Relaxed structures: I4/mmm Sr2TiO4(001) on P4/nmm LaOF(001)

1 cell of Sr2TiO4(001) on 1 of LaOF(001), with [100] along [100]; the film is strained by +4.6% and +4.6% in the plane and −2.6% along its normal. The learned potential PET-MAD placed the film on the substrate, for up to three pairs of terminations. DFT then relaxed up to 6 Å on each side of the interface, with the rest of the substrate held and the rest of the film rigid, and the same atoms of each slab alone.

The interface (8 F, 8 La, 20 O, 6 Sr and 3 Ti atoms), relaxed in r2SCAN+rVV10:
45
Lattice="4.0587 0 0 0 4.0587 0 0 0 53.76" pbc="T T F"
F 0.025 4.056 6.828
La 4.057 2.022 8.184
O 2.029 2.029 9.339
O 4.058 0.001 9.579
La 2.024 4.058 10.718
F 0 0 12.379
F 2.029 2.029 12.379
La 0 2.029 14.023
O 0 0 15.277
O 2.029 2.029 15.277
La 2.029 0 16.532
F 0 0 18.176
F 2.029 2.029 18.176
La 0 2.029 19.82
O 0 0 21.075
O 2.029 2.029 21.075
La 2.029 0 22.329
F 0 0 23.973
F 2.029 2.029 23.973
La 4.056 2.026 25.623
O 4.052 0.002 26.863
O 2.031 2.022 26.863
La 2.011 4.04 28.091
F 0.065 2.098 28.876
O 2.074 0.045 30.832
Sr 3.967 1.932 31.127
O 1.981 2.043 32.791
Ti 1.917 3.943 32.768
O 0.017 4.007 32.791
Sr 3.968 1.935 34.536
O 2.074 0.043 34.71
O 4.028 1.997 36.949
Sr 1.999 4.024 37.14
O 1.999 1.994 38.89
Ti 4.029 1.996 38.891
O 4.028 4.026 38.89
Sr 1.999 4.024 40.641
O 4.028 1.997 40.831
O 1.885 3.991 43.079
Sr 0.058 2.025 43.254
Ti 2.109 0.023 45.03
O 2.027 1.971 45.021
O 3.973 4.031 45.019
Sr 0.163 2.036 46.724
O 1.824 3.988 46.909

The strained slab of I4/mmm Sr2TiO4(001) alone (12 O, 6 Sr and 3 Ti atoms), relaxed in r2SCAN+rVV10:
21
Lattice="4.0587 0 0 0 4.0587 0 0 0 30.24" pbc="T T F"
O 2.099 0.066 7.11
Sr 3.913 1.87 7.306
O 1.98 2.03 9
Ti 1.907 3.927 8.99
O 0.009 3.999 9
Sr 3.959 1.918 10.769
O 2.074 0.039 10.943
O 4.024 1.984 13.18
Sr 1.995 4.011 13.371
O 1.994 1.981 15.121
Ti 4.024 1.983 15.122
O 4.024 4.013 15.121
Sr 1.995 4.011 16.872
O 4.024 1.984 17.062
O 1.881 3.978 19.31
Sr 0.054 2.012 19.485
Ti 2.105 0.01 21.261
O 2.023 1.958 21.252
O 3.969 4.018 21.25
Sr 0.158 2.023 22.955
O 1.82 3.974 23.14
